Relaxed surfaces of ScCsS4Zn2 (P-3m1)

Miller indices refer to the conventional cell with roughly a = 3.9 Å, c = 14.3 Å. A slab's termination, or an adsorbate's site, needn't be the most stable one. Unless it was free, the lattice is the bulk crystal's, which may come from another functional.

A (01-12) slab (4 Cs, 16 S, 4 Sc and 8 Zn atoms), relaxed in r2SCAN+rVV10:
32
Lattice="3.8203 0 0 0 15.6859 0 0 0 26.4756" pbc="T T F"
Cs 1.91 7.952 7.961
S 1.91 13.984 8.38
S 0 10.601 8.611
S 0 4.987 8.807
Zn 1.91 3.763 8.933
Sc 0 15.38 9.066
S 1.91 1.543 9.165
Zn 1.91 11.767 9.227
Zn 0 5.268 11.212
S 0 15.345 11.545
Cs 0 9.265 11.635
S 1.91 6.446 11.722
S 1.91 12.063 11.675
Sc 1.91 1.363 11.799
S 0 3.089 12.104
Zn 0 13.144 12.393
Zn 1.91 6.729 14.083
S 1.91 1.098 14.372
Sc 0 2.824 14.677
S 0 7.81 14.8
Cs 1.91 10.608 14.84
S 0 13.427 14.754
S 1.91 4.528 14.931
Zn 1.91 14.604 15.263
Zn 0 8.106 17.249
S 0 2.644 17.311
Sc 1.91 4.493 17.41
Zn 0 0.424 17.543
S 1.91 14.885 17.669
S 1.91 9.272 17.865
S 0 5.889 18.096
Cs 0 11.921 18.514

A (0001) slab (2 Cs, 8 S, 2 Sc and 4 Zn atoms), relaxed in r2SCAN+rVV10:
16
Lattice="3.8203 0 0 0 6.617 0 0 0 30.6019" pbc="T T F"
Cs 0 6.48 8.544
S 0 2.219 10.717
S 1.91 5.499 10.877
Zn 1.91 1.158 11.609
Zn 0 4.353 11.648
S 1.91 1.121 13.924
S 0 4.393 13.956
Sc 0 0.006 15.278
Sc 1.91 3.303 15.323
S 1.91 5.532 16.646
S 0 2.187 16.678
Zn 0 2.15 18.992
Zn 1.91 5.573 18.954
S 0 4.426 19.725
S 1.91 1.089 19.885
Cs 1.91 3.446 22.058

A (11-22) slab (6 Cs, 24 S, 6 Sc and 12 Zn atoms), relaxed in r2SCAN+rVV10:
48
Lattice="6.617 0 0 0 14.726 0 0 0 27.9391" pbc="T T F"
S 2.213 9.628 8.097
Cs 3.524 6.665 8.386
Zn 4.114 10.374 8.971
S 4.57 12.596 8.983
S 2.043 0.294 9.623
Sc 6.612 13.652 9.833
S 5.549 8.895 9.978
Zn 1.152 9.635 10.094
S 4.316 3.367 10.483
Zn 2.452 2.15 10.818
Cs 0.107 5.808 10.784
S 1.143 11.864 10.996
Sc 3.303 13.29 11.107
S 5.442 14.609 11.744
S 2.267 8.355 11.753
Zn 4.464 9.143 12.055
Zn 5.401 2.201 12.199
S 1.024 2.87 12.446
S 4.42 11.429 12.627
Cs 3.321 5.395 12.975
Sc 6.614 12.714 13.195
S 2.188 14.106 13.382
S 5.602 7.848 13.634
Zn 1.181 8.677 13.778
Zn 2.127 1.589 14.161
S 4.323 2.418 14.305
S 1.121 10.886 14.557
Sc 3.312 12.278 14.744
Cs 6.604 4.871 14.964
S 5.506 13.563 15.312
S 2.284 7.396 15.493
Zn 4.524 8.065 15.74
Zn 5.461 1.123 15.884
S 1.041 1.912 16.187
S 4.483 10.384 16.195
Sc 0.006 11.702 16.832
S 2.166 13.128 16.943
Zn 0.857 8.116 17.121
Cs 3.202 4.458 17.155
S 5.61 6.9 17.456
Zn 2.157 0.631 17.845
S 4.377 1.371 17.961
Sc 3.313 11.34 18.106
S 1.265 9.972 18.316
S 5.355 12.396 18.956
Zn 5.811 14.618 18.969
Cs 6.402 3.601 19.554
S 1.095 0.638 19.842

A (11-20) slab (6 Cs, 24 S, 6 Sc and 12 Zn atoms), relaxed in r2SCAN+rVV10:
48
Lattice="6.617 0 0 0 14.2219 0 0 0 25.9308" pbc="T T F"
Cs 3.308 7.111 7.399
S 5.357 1.272 8.122
S 1.105 4.431 8.104
S 5.512 9.791 8.104
S 1.26 12.95 8.122
Sc 3.308 0 8.649
Zn 5.834 3.403 8.71
Zn 0.783 10.819 8.71
Cs 0 7.111 9.843
Sc 0 0 9.985
Zn 2.16 3.78 10.032
Zn 4.457 10.442 10.032
S 4.377 4.534 10.071
S 2.24 9.688 10.071
S 2.155 1.415 10.249
S 4.462 12.807 10.249
S 5.502 1.38 11.957
Zn 5.463 3.719 12.046
S 1.055 4.521 11.997
Cs 3.308 7.111 11.956
S 5.562 9.701 11.997
Zn 1.154 10.503 12.046
S 1.115 12.841 11.957
Sc 3.308 0 12.155
Sc 0 0 13.776
Zn 2.154 3.719 13.885
S 4.364 4.521 13.933
S 2.253 9.701 13.933
Zn 4.463 10.503 13.885
S 2.193 1.38 13.974
Cs 0 7.111 13.975
S 4.424 12.841 13.974
S 5.464 1.415 15.682
S 1.153 12.807 15.682
Sc 3.308 0 15.946
Zn 5.468 3.78 15.899
S 1.069 4.534 15.86
S 5.548 9.688 15.86
Zn 1.149 10.442 15.899
Cs 3.308 7.111 16.088
Zn 2.525 3.403 17.221
Zn 4.092 10.819 17.221
Sc 0 0 17.282
S 2.048 1.272 17.809
S 4.414 4.431 17.826
S 2.203 9.791 17.826
S 4.569 12.95 17.809
Cs 0 7.111 18.532
